Computed properties of AgAuGeO2 (C2/c)

This crystal was modelled from AgAuPbO2 (C2/c; itself a constructed crystal) by replacing Pb by Sn, then replacing Sn by Ge.

VASP relaxed the cell in r2SCAN, with PBE PAW potentials (O, Ge_d, Ag, Au), a 520 eV cutoff, Gaussian smearing of 0.02 eV. A copy was also relaxed with the hybrid HSE06 (VASP), PBEsol (VASP) and the machine-learned potential SevenNet-0.

Computing times, on virtual CPUs of a shared AMD EPYC server
Method | k-points | One run
r2SCAN (VASP) | 5×5×6 | not given
r2SCAN (GPAW) | 5×5×6 | 5.1 min on 8 CPUs
PBEsol (VASP) | 5×5×6 | not given
mBJ (VASP) | 5×5×6 | not given
HSE06 (VASP) | 3×3×3 | not given
B1WC (VASP) | 3×3×3 | not given
SevenNet-0 | n/a | under 1 s on 1 CPU
One run is the wall time to compute the 10-atom cell from scratch, at fixed geometry with those k-points, plus any analysis of its bands, orbitals and charges, which differs between methods. Semilocal runs correct the energies, forces and stresses of HSE06 (VASP) for a coarse k-mesh, and a single run's time leaves them out.

The HSE06 k-mesh is coarse, which can put its gap about 0.05 eV off.

Property | r2SCAN | HSE06 | PBEsol | SevenNet-0
Band gap (eV) | 1.24 | 1.87 | 0.75 | n/a
Formation energy (eV/atom) | −0.580 | −0.484 | −0.530 | −0.521
Volume per atom (Å³) | 15.99 | 16.46 | 15.42 | 16.56
Bulk modulus (GPa) | n/a | n/a | n/a | 38
Harmonic-mean hole mass (m_e) | n/a | n/a | 0.42 | n/a

In r2SCAN the gap is indirect; the valence edge is mainly Au d and O p. TASK in the program GPAW has no result, as it didn't converge within the allowed steps.

At 0 K, SevenNet-0 finds it unstable, with imaginary vibration at the zone centre (down to 26i cm⁻¹).

Monoclinic, C2/c (No. 15), with a = 7.887 Å, b = 9.098 Å, c = 5.657 Å, β = 128.0°
O 8f (0.176, 0.452, 0.243)
Ag 4d (1/4, 3/4, 0)
Au 4a (0, 0, 0)
Ge 4e (0, 0.594, 1/4)

Ge has 4 O at 1.91 to 2.26 Å.